Relaxed crystal structures

Sr5Zn6 (Cmmm), relaxed in r2SCAN:
{"group": "Cmmm", "cell": {"a": 4.59, "b": 31.399, "c": 4.534}, "sites": [["Sr", "2a", 0, 0, 0], ["Sr", "4i", 0, 0.3864, 0], ["Sr", "4j", 0, 0.1954, 0.5], ["Zn", "4i", 0, 0.27, 0], ["Zn", "4j", 0, 0.081, 0.5], ["Zn", "4j", 0, 0.46, 0.5]]}

BaSr2Zn4 (Immm), relaxed in r2SCAN:
{"group": "Immm", "cell": {"a": 4.557, "b": 4.603, "c": 20.099}, "sites": [["Ba", "2a", 0, 0, 0], ["Sr", "4j", 0.5, 0, 0.3152], ["Zn", "4i", 0, 0, 0.4329], ["Zn", "4j", 0.5, 0, 0.133]]}

Sr3Zn4 (Immm), relaxed in r2SCAN:
{"group": "Immm", "cell": {"a": 4.463, "b": 4.556, "c": 19.802}, "sites": [["Sr", "2a", 0, 0, 0], ["Sr", "4j", 0.5, 0, 0.3168], ["Zn", "4i", 0, 0, 0.4361], ["Zn", "4j", 0.5, 0, 0.1301]]}

Sr3MgZn3 (Cmcm), relaxed in r2SCAN:
{"group": "Cmcm", "cell": {"a": 4.772, "b": 11.578, "c": 14.993}, "sites": [["Sr", "4c", 0, -0.006, 0.25], ["Sr", "8f", 0, 0.285, 0.1047], ["Mg", "4a", 0, 0, 0], ["Zn", "4c", 0, 0.6881, 0.25], ["Zn", "8f", 0, 0.4261, 0.5961]]}

Sr4Zn (I4/mmm), relaxed in r2SCAN:
{"group": "I4/mmm", "cell": {"a": 4.035, "c": 27.435}, "sites": [["Sr", "4e", 0, 0, 0.1896], ["Sr", "4e", 0, 0, 0.4325], ["Zn", "2a", 0, 0, 0]]}

Sr4Zn (Cmcm), relaxed in r2SCAN:
{"group": "Cmcm", "cell": {"a": 4.535, "b": 46.557, "c": 4.465}, "sites": [["Sr", "4c", 0, 0.0376, 0.25], ["Sr", "4c", 0, 0.404, 0.25], ["Sr", "4c", 0, 0.1576, 0.25], ["Sr", "4c", 0, 0.2808, 0.25], ["Zn", "4c", 0, 0.4849, 0.25]]}

Sr3MgZn3 (Imm2), relaxed in r2SCAN:
{"group": "Imm2", "cell": {"a": 4.536, "b": 4.52, "c": 20.997}, "sites": [["Sr", "2a", 0, 0, 0.003], ["Sr", "2b", 0, 0.5, 0.829], ["Sr", "2b", 0, 0.5, 0.203], ["Mg", "2a", 0, 0, 0.5763], ["Zn", "2a", 0, 0, 0.4418], ["Zn", "2b", 0, 0.5, 0.3809], ["Zn", "2b", 0, 0.5, 0.6547]]}
